Relaxed point defects in Si3N4 (P63/m)

Each is one defect in a periodic cell, named by the atoms that it adds and removes. Nearby atoms may have rearranged, and its site needn't be the most stable one. Unless it was free, the lattice is the bulk crystal's, which may come from another functional.

As in place of one Si atom (AsN48Si35, charge -1), loosely relaxed in r2SCAN:
84
Lattice="3.8028 -6.5866 5.8114 -7.6056 0 5.8114 -3.8028 -6.5866 -5.8114" pbc="T T T"
N -2.789 -8.759 -2.175
N -6.292 -6.399 -2.152
N -2.38 -4.576 -2.202
N -1.03 -11.177 -0.75
N -4.775 -4.442 -0.756
Si -3.599 -9.235 -0.714
N -5.192 -8.542 -0.73
N -9.006 -6.777 -0.724
N -1.457 -6.767 -0.735
Si -6.191 -5.428 -0.724
Si -1.588 -5.058 -0.731
N -1.377 -1.932 -0.73
As -0.149 -11.992 0.723
N -7.608 -8.769 0.726
N -2.816 -8.723 0.725
N 0.002 -8.683 0.732
Si -6.017 -8.096 0.733
Si -1.337 -7.763 0.728
Si -8.983 -7.728 0.734
N -6.185 -6.371 0.733
N -2.407 -4.572 0.72
Si -4 -3.91 0.702
N -3.817 -2.192 0.72
Si -2.233 -1.518 0.719
Si -2.517 -12.03 2.211
Si -5.421 -11.634 2.187
N -1.017 -11.187 2.206
N -3.837 -10.946 2.188
Si -3.598 -9.228 2.169
N -5.195 -8.547 2.187
N -9.001 -6.781 2.192
N -1.467 -6.768 2.185
Si -6.187 -5.427 2.186
Si 1.385 -5.426 2.168
Si -1.595 -5.061 2.176
Si -9.103 -5.039 2.194
N -7.538 -4.361 2.192
N -4.791 -4.415 2.165
N -0.003 -4.378 2.177
Si 0.208 -2.667 2.181
Si -7.391 -2.637 2.18
N -1.375 -1.934 2.175
Si -0.189 -10.521 3.562
N -7.617 -8.785 3.642
N -2.779 -8.758 3.622
N -0.019 -8.803 3.636
Si 1.567 -8.119 3.604
Si -1.379 -7.733 3.611
N -6.188 -6.373 3.636
N 1.3 -6.406 3.599
N -2.431 -4.586 3.631
Si -4.014 -3.899 3.627
N -6.585 -2.15 3.641
N -3.814 -2.19 3.614
Si -2.229 -1.518 3.634
Si -5.183 -1.139 3.634
N -6.208 -11.185 3.66
Si -7.811 -10.505 3.706
Si -6.023 -8.108 3.655
Si -8.988 -7.735 3.654
Si 1.28 -5.451 5.044
Si -5.304 -11.622 5.079
N -3.738 -10.947 5.081
Si -3.586 -9.224 5.082
N -5.162 -8.541 5.085
N -1.422 -6.777 5.077
Si -6.212 -5.418 5.092
Si -1.62 -5.053 5.084
N -7.6 -4.376 5.083
N -4.821 -4.378 5.08
N -0.039 -4.363 5.078
Si -7.4 -2.659 5.087
N -6.085 -11.168 6.542
N -2.774 -8.742 6.538
Si -6.08 -8.116 6.536
Si -1.382 -7.723 6.532
N 1.277 -6.38 6.537
N -6.115 -6.336 6.531
N -2.45 -4.609 6.543
N -6.577 -2.175 6.542
Si -4.032 -3.898 6.559
N -5.16 -8.534 7.99
N -1.418 -6.773 7.991
N -4.815 -4.398 8.031

As in place of one Si atom (AsN48Si35, charge -3), loosely relaxed in r2SCAN:
84
Lattice="3.8028 -6.5866 5.8114 -7.6056 0 5.8114 -3.8028 -6.5866 -5.8114" pbc="T T T"
N -2.782 -8.753 -2.182
N -6.166 -6.401 -2.193
N -2.48 -4.584 -2.226
N -8.819 -6.812 -0.754
Si -6.173 -5.424 -0.752
Si -1.636 -5.048 -0.761
N -1.06 -11.119 -0.727
Si -3.587 -9.232 -0.711
N -5.186 -8.561 -0.737
N -1.459 -6.759 -0.747
N -4.774 -4.424 -0.692
N -1.392 -1.975 -0.726
As -0.007 -12.322 0.479
N -7.573 -8.785 0.739
N -2.814 -8.695 0.709
N 0.009 -8.652 0.746
Si -1.338 -7.759 0.725
Si -8.936 -7.731 0.715
N -6.163 -6.381 0.728
N -2.41 -4.578 0.727
Si -4.004 -3.914 0.733
N -3.82 -2.198 0.749
Si -2.241 -1.509 0.716
Si -5.963 -8.118 0.758
N -3.898 -11.03 2.134
Si -2.426 -11.969 2.181
Si -5.453 -11.664 2.178
Si -3.413 -9.378 2.198
N -5.133 -8.596 2.193
N -8.981 -6.79 2.181
N -1.457 -6.756 2.187
Si -6.209 -5.437 2.18
Si 1.396 -5.417 2.172
Si -1.588 -5.057 2.174
Si -9.176 -5.04 2.174
N -7.571 -4.373 2.209
N -4.807 -4.417 2.188
N 0.003 -4.373 2.169
Si 0.224 -2.661 2.173
Si -7.399 -2.65 2.192
N -1.37 -1.965 2.157
N -1.496 -10.623 2.439
N -6.227 -11.215 3.647
Si -0.305 -10.432 3.575
N -7.602 -8.791 3.642
Si -5.985 -8.139 3.636
Si 1.567 -8.097 3.621
Si -8.969 -7.738 3.645
Si -1.396 -7.703 3.634
N -6.185 -6.388 3.633
N 1.329 -6.384 3.603
N -2.432 -4.601 3.634
Si -4.012 -3.907 3.632
N -3.788 -2.207 3.597
Si -2.203 -1.516 3.624
Si -5.157 -1.159 3.628
Si -7.819 -10.517 3.731
N -0.015 -8.732 3.704
N -2.838 -8.633 3.68
N -6.576 -2.161 3.65
N -3.734 -10.956 5.031
Si -5.319 -11.672 5.064
Si -3.599 -9.23 5.089
N -5.175 -8.554 5.107
N -1.423 -6.763 5.102
Si -6.227 -5.422 5.084
Si 1.301 -5.424 5.06
Si -1.618 -5.049 5.094
N -7.626 -4.38 5.069
N -4.839 -4.367 5.078
N -0.044 -4.356 5.062
Si -7.4 -2.658 5.089
N -6.051 -11.203 6.507
Si -6.079 -8.11 6.542
Si -1.388 -7.733 6.538
N 1.258 -6.39 6.516
N -6.1 -6.325 6.532
N -2.487 -4.646 6.532
N -6.543 -2.192 6.533
N -2.784 -8.758 6.551
Si -4.038 -3.899 6.562
N -5.161 -8.522 8.005
N -1.454 -6.806 7.994
N -4.821 -4.383 8.029

As in place of one Si atom (AsN48Si35, charge -2, atomic moments summing to 0.6 μB), loosely relaxed in r2SCAN:
84
Lattice="3.8028 -6.5866 5.8114 -7.6056 0 5.8114 -3.8028 -6.5866 -5.8114" pbc="T T T"
N -2.804 -8.719 -2.188
N -6.293 -6.397 -2.164
N -2.382 -4.581 -2.19
N -1.162 -10.997 -0.83
N -4.787 -4.437 -0.752
Si -3.58 -9.257 -0.723
N -5.183 -8.543 -0.739
N -8.999 -6.784 -0.72
N -1.445 -6.768 -0.734
Si -6.202 -5.43 -0.731
Si -1.586 -5.059 -0.728
N -1.38 -1.935 -0.731
N -7.589 -8.774 0.702
N -2.82 -8.716 0.723
Si -6.002 -8.096 0.724
Si -1.335 -7.769 0.726
Si -8.958 -7.731 0.741
N -6.178 -6.37 0.728
N -2.411 -4.578 0.721
Si -4.005 -3.913 0.7
N -3.821 -2.196 0.715
Si -2.242 -1.503 0.712
N 0.014 -8.664 0.753
As -0.026 -12.208 0.97
Si -2.522 -12.017 2.192
Si -5.443 -11.638 2.194
N -1.043 -11.154 2.214
N -3.857 -10.95 2.188
Si -3.599 -9.237 2.161
N -5.187 -8.541 2.185
N -8.894 -6.794 2.201
N -1.475 -6.77 2.187
Si -6.19 -5.43 2.187
Si 1.398 -5.413 2.174
Si -9.108 -5.061 2.2
Si -1.593 -5.061 2.177
N -7.535 -4.366 2.212
N -4.794 -4.411 2.162
N -0.003 -4.371 2.178
Si 0.209 -2.654 2.179
Si -7.392 -2.648 2.183
N -1.389 -1.951 2.163
Si -0.196 -10.524 3.564
N -7.601 -8.779 3.629
N -2.779 -8.771 3.618
N -0.018 -8.804 3.641
Si 1.567 -8.11 3.6
Si -1.381 -7.74 3.61
N -6.167 -6.37 3.64
N 1.307 -6.405 3.598
N -2.439 -4.593 3.626
Si -4.015 -3.895 3.619
N -6.582 -2.152 3.641
N -3.812 -2.186 3.605
Si -2.223 -1.515 3.628
Si -5.184 -1.135 3.635
N -6.241 -11.195 3.657
Si -7.858 -10.496 3.705
Si -6.022 -8.107 3.652
Si -8.969 -7.741 3.653
Si 1.324 -5.4 5.038
Si -5.346 -11.624 5.081
N -3.758 -10.958 5.076
Si -3.59 -9.239 5.079
N -5.155 -8.536 5.084
N -1.446 -6.787 5.073
Si -6.207 -5.414 5.092
Si -1.63 -5.061 5.082
N -7.598 -4.371 5.091
N -4.824 -4.368 5.066
N -0.068 -4.373 5.079
Si -7.399 -2.652 5.088
N -2.776 -8.757 6.537
Si -6.073 -8.106 6.538
Si -1.387 -7.728 6.527
N 1.262 -6.377 6.529
N -6.102 -6.327 6.531
N -2.458 -4.624 6.54
Si -4.028 -3.898 6.541
N -6.569 -2.168 6.54
N -6.064 -11.186 6.56
N -5.153 -8.53 7.99
N -1.43 -6.78 7.987
N -4.817 -4.379 7.989

As in place of one Si atom (AsN96Si71, charge +1), relaxed in r2SCAN:
168
Lattice="0 13.1733 0 11.4084 6.5866 0 -3.8028 6.5866 -11.6229" pbc="T T T"
N -2.396 8.552 -10.896
N 1.018 11 -10.898
N 3.804 10.977 -10.896
Si 5.396 11.643 -10.896
Si -2.166 11.686 -10.898
Si 2.423 12.016 -10.898
N -2.393 13.388 -10.898
N 5.217 13.379 -10.897
N 1.366 15.141 -10.899
Si -0.215 15.852 -10.899
As 7.382 15.856 -10.897
N -2.785 17.59 -10.897
N -0.002 17.568 -10.896
N 4.837 17.558 -10.896
N 7.611 17.617 -10.896
Si 1.59 18.241 -10.896
Si -1.382 18.604 -10.897
Si 6.184 18.64 -10.895
N 1.41 19.965 -10.895
N 5.178 21.734 -10.894
Si 3.592 22.434 -10.894
N -1.415 6.381 -9.441
Si -1.566 8.095 -9.412
N 0.007 8.78 -9.446
N 2.786 8.762 -9.442
Si 0.218 10.498 -9.444
N -1.374 11.198 -9.446
N 6.232 11.206 -9.443
N 2.398 12.966 -9.446
Si -2.422 14.337 -9.44
Si 5.134 14.3 -9.436
Si 2.195 14.688 -9.447
N 6.569 15.325 -9.403
N -1.02 15.353 -9.446
N 3.791 15.367 -9.448
Si 4.005 17.084 -9.438
N 2.43 17.794 -9.444
N 6.183 19.56 -9.441
Si 1.393 20.91 -9.442
Si 6.014 21.291 -9.44
N 7.606 21.959 -9.445
Si 7.818 23.676 -9.443
Si -1.383 5.428 -7.984
N -2.427 8.556 -7.986
Si 3.593 9.26 -7.988
N 1.017 10.999 -7.993
N 3.803 10.976 -7.992
Si 5.394 11.646 -7.987
Si -2.208 11.66 -7.991
Si 2.422 12.016 -7.99
N -2.395 13.38 -7.994
N 5.211 13.376 -7.986
N 1.37 15.142 -7.996
Si -0.212 15.849 -7.993
N -0.001 17.565 -7.99
N 4.823 17.574 -7.992
N 7.605 17.563 -8.007
Si 1.591 18.241 -7.989
Si 6.216 18.605 -7.989
N 1.41 19.965 -7.99
N 5.179 21.733 -7.989
N 8.624 24.171 -7.99
Si 7.409 15.855 -7.947
N -1.411 6.379 -6.533
Si 1.384 7.741 -6.537
Si -1.587 8.102 -6.525
N 0 8.781 -6.54
N 2.784 8.762 -6.537
Si 0.209 10.498 -6.539
Si 7.815 10.498 -6.537
N -1.379 11.2 -6.542
N 6.231 11.204 -6.536
N 2.394 12.966 -6.54
Si 5.178 14.326 -6.53
Si 2.208 14.689 -6.545
N -1.02 15.349 -6.543
N 6.586 15.345 -6.527
N 3.8 15.367 -6.542
Si 4.009 17.084 -6.535
N 2.427 17.789 -6.538
N 6.195 19.551 -6.54
Si 8.985 20.917 -6.54
Si 6.013 21.278 -6.536
N 7.604 21.955 -6.538
N -0.001 4.389 -5.08
Si 1.591 5.068 -5.085
Si -1.385 5.428 -5.081
N 1.408 6.791 -5.085
N 5.177 8.554 -5.085
Si 3.593 9.26 -5.085
N 1.015 10.998 -5.089
N 3.803 10.976 -5.085
N 8.623 10.994 -5.083
Si 5.393 11.653 -5.083
Si 2.42 12.014 -5.089
N 5.211 13.379 -5.082
N 1.375 15.141 -5.092
N 8.981 15.14 -5.079
Si -0.209 15.847 -5.098
Si 7.398 15.847 -5.072
N 4.819 17.582 -5.084
N 7.604 17.562 -5.09
Si 9.197 18.24 -5.087
Si 6.221 18.603 -5.086
N 9.014 19.964 -5.089
N -1.02 2.171 -3.643
N 2.425 4.614 -3.63
N 6.197 6.378 -3.634
Si 1.382 7.743 -3.635
Si 6.01 8.102 -3.633
N 0 8.782 -3.632
N 2.783 8.763 -3.633
N 7.602 8.78 -3.63
Si 0.209 10.499 -3.635
Si 7.812 10.497 -3.634
N 6.231 11.204 -3.63
N 2.392 12.967 -3.636
N 9.997 12.965 -3.628
Si 5.186 14.327 -3.629
Si 2.214 14.688 -3.646
Si 9.818 14.692 -3.627
N 6.586 15.348 -3.626
N 3.802 15.366 -3.632
Si 4.011 17.084 -3.632
N 10.032 17.789 -3.634
Si 8.98 20.913 -3.64
Si -0.197 2.683 -2.223
N -0.001 4.391 -2.163
Si 1.595 5.074 -2.182
Si 6.225 5.43 -2.182
N 1.407 6.793 -2.179
N 5.173 8.555 -2.18
Si 3.591 9.262 -2.183
N 1.017 10.999 -2.182
N 3.802 10.979 -2.178
N 8.626 10.987 -2.177
Si 5.394 11.654 -2.18
Si 2.42 12.014 -2.186
Si 10.019 12.019 -2.179
N 5.212 13.378 -2.177
N 1.375 15.143 -2.185
N 8.981 15.146 -2.176
Si 7.396 15.847 -2.176
N 4.82 17.585 -2.18
N 7.605 17.562 -2.179
Si 9.197 18.232 -2.182
N 9.014 19.962 -2.185
N 10.371 8.739 -0.767
Si 2.236 14.682 -0.758
Si 4.021 3.911 -0.729
N 2.429 4.612 -0.727
N 6.201 6.379 -0.727
Si 8.937 7.714 -0.735
Si 1.381 7.751 -0.734
Si 5.997 8.101 -0.728
N 0.001 8.787 -0.726
N 2.783 8.766 -0.729
N 7.593 8.781 -0.725
Si 0.212 10.503 -0.729
Si 7.807 10.497 -0.731
N 6.233 11.207 -0.724
N 2.388 12.968 -0.729
N 9.986 12.973 -0.727
Si 5.195 14.324 -0.725
Si 9.817 14.705 -0.725
N 6.589 15.349 -0.723
N 3.809 15.367 -0.726
N 10.035 17.792 -0.727

As in place of one Si atom (AsN96Si71, atomic moments summing to 0.7 μB), relaxed in r2SCAN:
168
Lattice="0 13.1733 0 11.4084 6.5866 0 -3.8028 6.5866 -11.6229" pbc="T T T"
N -2.408 8.572 -10.899
N 1.015 10.991 -10.899
N 3.805 10.982 -10.893
Si -2.185 11.678 -10.9
Si 5.396 11.67 -10.896
Si 2.416 12.011 -10.9
N -2.377 13.397 -10.903
N 5.229 13.404 -10.898
N 1.354 15.136 -10.904
As 7.263 15.825 -10.898
Si -0.221 15.857 -10.911
N -2.794 17.594 -10.896
N -0.008 17.573 -10.901
N 4.837 17.559 -10.896
N 7.616 17.639 -10.897
Si 1.587 18.242 -10.894
Si -1.391 18.615 -10.897
Si 6.204 18.633 -10.894
N 1.399 19.965 -10.889
N 5.177 21.733 -10.889
Si 3.592 22.437 -10.884
Si 2.194 14.685 -9.456
N -1.025 15.361 -9.46
N -1.426 6.387 -9.439
Si -1.599 8.113 -9.425
N -0.004 8.781 -9.437
N 2.782 8.756 -9.438
Si 0.209 10.495 -9.444
N -1.373 11.206 -9.447
N 6.224 11.21 -9.438
N 2.385 12.961 -9.449
Si -2.421 14.338 -9.45
Si 5.142 14.3 -9.393
N 3.779 15.361 -9.447
Si 4.009 17.073 -9.439
N 2.428 17.79 -9.446
N 6.18 19.561 -9.436
Si 1.377 20.913 -9.439
Si 6.012 21.286 -9.436
N 7.603 21.961 -9.444
Si 7.809 23.68 -9.441
N 6.529 15.273 -9.191
Si -1.385 5.434 -7.988
N -2.414 8.568 -7.96
Si 3.588 9.247 -7.985
N 1.015 10.992 -7.992
N 3.791 10.958 -7.991
Si 5.379 11.634 -7.977
Si -2.215 11.652 -7.995
Si 2.419 12.009 -7.994
N -2.398 13.376 -8.007
N 1.37 15.14 -8.003
Si -0.211 15.851 -8.016
N -0.001 17.567 -8
N 4.813 17.587 -7.991
N 7.602 17.56 -7.973
Si 1.592 18.241 -7.992
Si 6.218 18.6 -7.986
N 1.408 19.965 -7.987
N 5.177 21.729 -7.984
N 8.62 24.174 -7.988
N 5.148 13.342 -7.949
Si 7.404 15.842 -7.877
Si 2.219 14.685 -6.558
N -1.021 15.346 -6.578
Si 8.986 20.912 -6.556
N -1.409 6.379 -6.532
Si 1.383 7.737 -6.532
Si -1.583 8.103 -6.516
N 0.006 8.778 -6.526
N 2.786 8.751 -6.534
Si 0.209 10.495 -6.538
Si 7.813 10.496 -6.536
N -1.375 11.201 -6.545
N 6.225 11.19 -6.53
N 2.385 12.959 -6.545
Si 5.184 14.317 -6.513
N 3.808 15.366 -6.545
Si 4.012 17.082 -6.538
N 2.427 17.787 -6.541
N 6.193 19.549 -6.535
Si 6.014 21.274 -6.534
N 7.605 21.952 -6.542
N 6.592 15.33 -6.447
N 0.001 4.385 -5.102
Si 1.592 5.063 -5.088
Si -1.382 5.425 -5.083
N 1.41 6.786 -5.082
N 5.179 8.551 -5.082
Si 3.594 9.255 -5.086
N 1.016 10.994 -5.086
N 3.799 10.97 -5.087
N 8.621 10.997 -5.085
Si 5.39 11.645 -5.077
Si 2.419 12.013 -5.091
N 5.204 13.366 -5.062
N 1.386 15.143 -5.113
N 8.992 15.142 -5.061
Si -0.202 15.841 -5.142
N 4.819 17.582 -5.086
N 7.605 17.557 -5.067
Si 9.196 18.234 -5.091
Si 6.223 18.598 -5.083
N 9.009 19.955 -5.112
Si 7.404 15.839 -5.028
Si 2.221 14.689 -3.658
N -1.017 15.333 -3.724
Si 8.984 20.906 -3.662
N 2.428 4.615 -3.635
N 6.188 6.374 -3.632
Si 1.384 7.738 -3.632
Si 6.015 8.099 -3.632
N 0.005 8.777 -3.623
N 2.782 8.762 -3.637
N 7.605 8.78 -3.637
Si 0.209 10.495 -3.634
Si 7.813 10.496 -3.633
N 6.227 11.197 -3.624
N 2.392 12.965 -3.641
N 9.999 12.962 -3.628
Si 5.185 14.321 -3.618
Si 9.824 14.686 -3.616
N 6.59 15.333 -3.594
N 3.809 15.366 -3.642
Si 4.012 17.082 -3.635
N 10.031 17.78 -3.639
Si -0.202 2.669 -2.295
N -0.003 4.386 -2.197
Si 1.589 5.066 -2.184
Si 6.223 5.423 -2.182
N 1.409 6.791 -2.179
N 5.169 8.552 -2.185
Si 3.59 9.265 -2.189
N 1.015 11 -2.182
N 3.8 10.981 -2.181
N 8.615 10.999 -2.179
Si 5.394 11.652 -2.172
Si 2.417 12.021 -2.184
Si 10.021 12.012 -2.178
N 5.208 13.375 -2.166
N 8.983 15.144 -2.168
N 1.388 15.154 -2.214
Si 7.393 15.834 -2.153
N 7.596 17.545 -2.17
N 4.819 17.58 -2.182
Si 9.184 18.222 -2.192
N 8.953 19.931 -2.225
N 10.328 8.693 -0.98
Si 8.943 7.714 -0.78
Si 4.012 3.909 -0.732
N 2.43 4.62 -0.73
N 6.188 6.374 -0.728
Si 1.383 7.751 -0.735
Si 5.994 8.099 -0.73
N -0.001 8.787 -0.724
N 2.778 8.775 -0.74
N 7.58 8.774 -0.73
Si 0.204 10.506 -0.729
Si 7.812 10.486 -0.729
N 6.231 11.203 -0.719
N 2.378 12.974 -0.732
N 9.984 12.973 -0.729
Si 5.18 14.326 -0.717
Si 2.205 14.7 -0.749
Si 9.817 14.699 -0.719
N 6.585 15.342 -0.705
N 3.799 15.368 -0.732
N 10.028 17.798 -0.731

As in place of one Si atom (AsN48Si35, charge +1), loosely relaxed in HSE06:
84
Lattice="3.8028 -6.5866 5.8114 -7.6056 0 5.8114 -3.8028 -6.5866 -5.8114" pbc="T T T"
N -2.779 -8.769 -2.177
N -6.195 -6.385 -2.177
N -2.424 -4.611 -2.178
N -1.033 -11.017 -0.761
Si -3.595 -9.266 -0.729
N -5.171 -8.555 -0.723
N -9.014 -6.792 -0.727
N -1.42 -6.785 -0.727
Si -6.219 -5.438 -0.722
Si -1.587 -5.057 -0.718
N -4.819 -4.413 -0.718
N -1.373 -1.97 -0.73
As -0.219 -10.492 0.726
N -7.603 -8.781 0.731
N -2.763 -8.788 0.727
N 0.007 -8.737 0.725
Si -6.012 -8.107 0.727
Si -8.983 -7.743 0.727
Si -1.414 -7.707 0.729
N -6.193 -6.383 0.728
N -2.427 -4.61 0.729
Si -4.012 -3.91 0.736
N -3.799 -2.195 0.72
Si -2.205 -1.531 0.727
Si -2.465 -12.046 2.184
Si -5.404 -11.658 2.168
N -3.812 -10.981 2.177
N -1.033 -11.017 2.214
Si -3.595 -9.265 2.182
N -5.174 -8.556 2.18
N -9.016 -6.793 2.183
N -1.418 -6.785 2.183
Si -6.215 -5.435 2.179
Si 1.376 -5.426 2.176
Si -9.171 -5.075 2.206
Si -1.592 -5.055 2.183
N -7.597 -4.392 2.178
N -4.821 -4.41 2.181
N 0.001 -4.388 2.182
Si -7.383 -2.676 2.18
Si 0.215 -2.673 2.177
N -1.37 -1.969 2.181
N -6.232 -11.204 3.628
Si -7.804 -10.489 3.594
N -7.603 -8.782 3.649
N -2.777 -8.769 3.628
N 0.002 -8.784 3.613
Si -6.008 -8.102 3.632
Si 1.598 -8.11 3.629
Si -8.989 -7.742 3.635
Si -1.382 -7.74 3.632
N -6.196 -6.381 3.632
N 1.407 -6.385 3.624
N -2.431 -4.612 3.632
Si -4.015 -3.909 3.632
N -6.583 -2.173 3.631
N -3.799 -2.195 3.632
Si -2.207 -1.527 3.635
Si -5.179 -1.158 3.63
Si -0.197 -10.49 3.67
Si -5.369 -11.663 5.055
N -3.794 -10.979 5.082
Si -3.582 -9.263 5.083
N -5.172 -8.561 5.085
N -1.401 -6.792 5.084
Si 1.337 -5.458 5.078
Si -6.225 -5.424 5.079
Si -1.604 -5.068 5.082
N -7.604 -4.387 5.084
N -4.825 -4.407 5.081
N -0.009 -4.394 5.088
Si -7.39 -2.671 5.084
N -6.201 -11.208 6.536
N -2.781 -8.762 6.536
Si -5.97 -8.078 6.536
Si -1.377 -7.743 6.536
N -6.195 -6.374 6.534
N 1.416 -6.383 6.536
N -2.436 -4.62 6.534
Si -4.017 -3.909 6.527
N -6.584 -2.171 6.537
N -5.171 -8.562 7.987
N -1.4 -6.791 7.989
N -4.824 -4.41 7.983

As in place of one Si atom (AsN48Si35, atomic moments summing to 0.7 μB), loosely relaxed in HSE06:
84
Lattice="3.8028 -6.5866 5.8114 -7.6056 0 5.8114 -3.8028 -6.5866 -5.8114" pbc="T T T"
N -2.776 -8.754 -2.18
N -2.399 -4.597 -2.155
N -6.245 -6.414 -2.142
Si -3.996 -3.926 -2.075
N -1.066 -11.059 -0.971
Si -3.576 -9.276 -0.731
N -5.158 -8.561 -0.719
N -9.02 -6.783 -0.731
N -1.41 -6.783 -0.727
Si -6.217 -5.439 -0.707
Si -1.568 -5.056 -0.712
N -1.363 -1.962 -0.729
N -4.805 -4.432 -0.645
As -0.327 -10.522 0.724
N -7.597 -8.777 0.709
N -2.75 -8.79 0.725
N 0.023 -8.716 0.725
Si -6.003 -8.108 0.727
Si -8.978 -7.73 0.724
Si -1.385 -7.715 0.729
N -6.2 -6.389 0.742
N -2.402 -4.606 0.742
N -3.783 -2.192 0.738
Si -2.192 -1.507 0.729
Si -3.991 -3.911 0.769
Si -2.449 -12.046 2.223
Si -5.39 -11.656 2.158
N -3.806 -10.986 2.168
Si -3.578 -9.275 2.181
N -5.159 -8.556 2.175
N -9.016 -6.782 2.18
N -1.413 -6.788 2.187
Si -6.217 -5.435 2.184
Si 1.395 -5.431 2.16
Si -9.187 -5.056 2.194
Si -1.569 -5.061 2.189
N -7.593 -4.391 2.187
N -4.812 -4.418 2.196
N 0.019 -4.385 2.182
Si -7.379 -2.677 2.179
Si 0.223 -2.668 2.178
N -1.362 -1.961 2.185
N -1.061 -11.076 2.42
Si -7.797 -10.493 3.527
N -6.211 -11.189 3.605
N -7.595 -8.778 3.609
N -2.777 -8.761 3.632
N 0.004 -8.801 3.65
Si -6.001 -8.107 3.626
Si 1.592 -8.125 3.623
Si -8.979 -7.737 3.63
Si -1.37 -7.75 3.633
N -6.191 -6.385 3.632
N 1.365 -6.414 3.59
N -2.417 -4.613 3.631
Si -4.003 -3.916 3.629
N -6.575 -2.171 3.63
N -3.797 -2.206 3.631
Si -2.207 -1.536 3.644
Si -5.17 -1.153 3.632
Si 1.356 -5.458 5.035
Si -5.385 -11.643 5.064
N -3.79 -10.977 5.081
Si -3.579 -9.264 5.083
N -5.163 -8.558 5.079
N -1.397 -6.797 5.086
Si -6.211 -5.428 5.076
Si -1.587 -5.073 5.08
N -7.585 -4.384 5.092
N -4.812 -4.413 5.061
N -0.004 -4.401 5.079
Si -7.382 -2.666 5.084
N -6.197 -11.185 6.535
N -2.772 -8.763 6.537
Si -5.977 -8.092 6.532
Si -1.369 -7.747 6.538
N -6.176 -6.376 6.521
N 1.44 -6.36 6.535
N -2.424 -4.617 6.52
Si -4.003 -3.906 6.492
N -6.579 -2.164 6.537
N -4.809 -4.416 7.913
N -5.163 -8.563 7.986
N -1.398 -6.793 7.986

As in place of one Si atom (AsN48Si35, charge -1), loosely relaxed in HSE06:
84
Lattice="3.8028 -6.5866 5.8114 -7.6056 0 5.8114 -3.8028 -6.5866 -5.8114" pbc="T T T"
N -2.79 -8.758 -2.175
N -6.287 -6.402 -2.151
N -2.387 -4.578 -2.207
N -4.773 -4.44 -0.757
N -1.024 -11.18 -0.736
Si -3.6 -9.236 -0.714
N -5.193 -8.542 -0.725
N -9.003 -6.777 -0.725
N -1.46 -6.767 -0.73
Si -6.189 -5.428 -0.724
Si -1.588 -5.056 -0.737
N -1.379 -1.933 -0.735
As -0.139 -12.018 0.724
N -7.611 -8.768 0.729
N -2.819 -8.727 0.727
N 0.005 -8.681 0.733
Si -6.02 -8.096 0.737
Si -1.336 -7.769 0.726
Si -8.984 -7.723 0.736
N -6.184 -6.37 0.733
N -2.407 -4.575 0.717
Si -4 -3.909 0.701
N -3.812 -2.191 0.718
Si -2.229 -1.514 0.717
Si -2.518 -12.031 2.214
Si -5.424 -11.633 2.188
N -1.014 -11.19 2.192
N -3.839 -10.948 2.19
Si -3.601 -9.229 2.173
N -5.197 -8.545 2.193
N -8.998 -6.783 2.198
N -1.47 -6.768 2.178
Si -6.187 -5.427 2.187
Si 1.386 -5.421 2.167
Si -1.594 -5.06 2.175
Si -9.106 -5.042 2.191
N -7.54 -4.363 2.19
N -4.79 -4.413 2.166
N -0.003 -4.374 2.176
Si 0.209 -2.663 2.181
Si -7.389 -2.639 2.177
N -1.376 -1.934 2.174
Si -0.197 -10.522 3.557
N -7.616 -8.788 3.649
N -2.777 -8.756 3.622
N -0.02 -8.806 3.632
Si 1.565 -8.121 3.598
Si -1.376 -7.731 3.605
N -6.188 -6.37 3.639
N 1.305 -6.406 3.596
N -2.431 -4.587 3.629
Si -4.014 -3.897 3.627
N -3.814 -2.188 3.613
N -6.584 -2.148 3.637
Si -2.227 -1.521 3.636
Si -5.181 -1.136 3.634
N -6.214 -11.188 3.663
Si -7.817 -10.506 3.712
Si -6.026 -8.106 3.662
Si -8.987 -7.736 3.659
Si 1.281 -5.451 5.04
Si -5.307 -11.623 5.082
N -3.74 -10.95 5.082
Si -3.586 -9.227 5.081
N -5.16 -8.54 5.089
N -1.421 -6.779 5.075
Si -6.213 -5.413 5.095
Si -1.621 -5.054 5.082
N -7.602 -4.371 5.08
N -4.821 -4.375 5.08
N -0.04 -4.364 5.079
Si -7.399 -2.655 5.084
N -6.092 -11.167 6.542
N -2.772 -8.741 6.535
Si -6.082 -8.111 6.537
Si -1.378 -7.721 6.531
N 1.278 -6.376 6.536
N -6.111 -6.333 6.532
N -2.451 -4.61 6.542
N -6.578 -2.172 6.54
Si -4.035 -3.898 6.561
N -5.159 -8.535 7.987
N -1.418 -6.772 7.991
N -4.813 -4.395 8.034
